Relaxed structures: Sr2CdAsSb

In Sr2CdAsSb, every As atom was replaced by P or Bi. Each began in the structure of Sr2CdAsSb, and the atoms and the lattice relaxed within its symmetry.

Sr2CdAsSb (Cmc21), relaxed in LDA (GPAW):
{"group": "Cmc2_1", "cell": {"a": 4.5, "b": 16.621, "c": 7.815}, "sites": [["As", "4a", 0, 0.1728, 0.2511], ["Cd", "4a", 0, 0.4057, 0.6648], ["Sb", "4a", 0, 0.4285, 0.2956], ["Sr", "4a", 0, 0.0361, 0.5023], ["Sr", "4a", 0, 0.2153, 0.8711]]}

Sr2CdPSb (Cmc21), relaxed in PBEsol (our DFT code):
{"group": "Cmc2_1", "cell": {"a": 4.472, "b": 16.563, "c": 7.89}, "sites": [["Cd", "4a", 0, 0.4038, 0.6636], ["P", "4a", 0, 0.1713, 0.2489], ["Sb", "4a", 0, 0.4264, 0.2931], ["Sr", "4a", 0, 0.0381, 0.4982], ["Sr", "4a", 0, 0.2198, 0.8811]]}

Sr2CdPSb (Cmc21), relaxed in r2SCAN (our DFT code):
{"group": "Cmc2_1", "cell": {"a": 4.52, "b": 16.864, "c": 7.998}, "sites": [["Cd", "4a", 0, 0.4033, 0.6634], ["P", "4a", 0, 0.1712, 0.2486], ["Sb", "4a", 0, 0.4282, 0.295], ["Sr", "4a", 0, 0.0391, 0.4985], ["Sr", "4a", 0, 0.2183, 0.8793]]}

Sr2CdBiSb (Cmc21), relaxed in LDA (GPAW):
{"group": "Cmc2_1", "cell": {"a": 4.745, "b": 17.811, "c": 7.545}, "sites": [["Bi", "4a", 0, 0.1746, 0.277], ["Cd", "4a", 0, 0.4074, 0.6755], ["Sb", "4a", 0, 0.4335, 0.2954], ["Sr", "4a", 0, 0.022, 0.5124], ["Sr", "4a", 0, 0.1992, 0.8246]]}

Sr2CdPSb (Cmc21), held on the lattice of Sr2CdAsSb, relaxed in HSE06 (our DFT code):
{"group": "Cmc2_1", "cell": {"a": 4.589, "b": 17.126, "c": 8.035}, "sites": [["Cd", "4a", 0, 0.4027, 0.6639], ["P", "4a", 0, 0.1711, 0.2482], ["Sb", "4a", 0, 0.43, 0.2965], ["Sr", "4a", 0, 0.0395, 0.4981], ["Sr", "4a", 0, 0.2169, 0.8781]]}

Sr2CdPSb (Cmc21), held on the lattice of Sr2CdAsSb, relaxed in PBEsol (our DFT code):
{"group": "Cmc2_1", "cell": {"a": 4.55, "b": 16.83, "c": 7.912}, "sites": [["Cd", "4a", 0, 0.4036, 0.6644], ["P", "4a", 0, 0.1706, 0.249], ["Sb", "4a", 0, 0.4276, 0.2941], ["Sr", "4a", 0, 0.0376, 0.4982], ["Sr", "4a", 0, 0.2189, 0.8791]]}

Sr2CdPSb (Cmc21), held on the lattice of Sr2CdAsSb, relaxed in r2SCAN (our DFT code):
{"group": "Cmc2_1", "cell": {"a": 4.592, "b": 17.116, "c": 8.026}, "sites": [["Cd", "4a", 0, 0.403, 0.6639], ["P", "4a", 0, 0.1707, 0.2488], ["Sb", "4a", 0, 0.4292, 0.2959], ["Sr", "4a", 0, 0.0386, 0.4983], ["Sr", "4a", 0, 0.2175, 0.878]]}
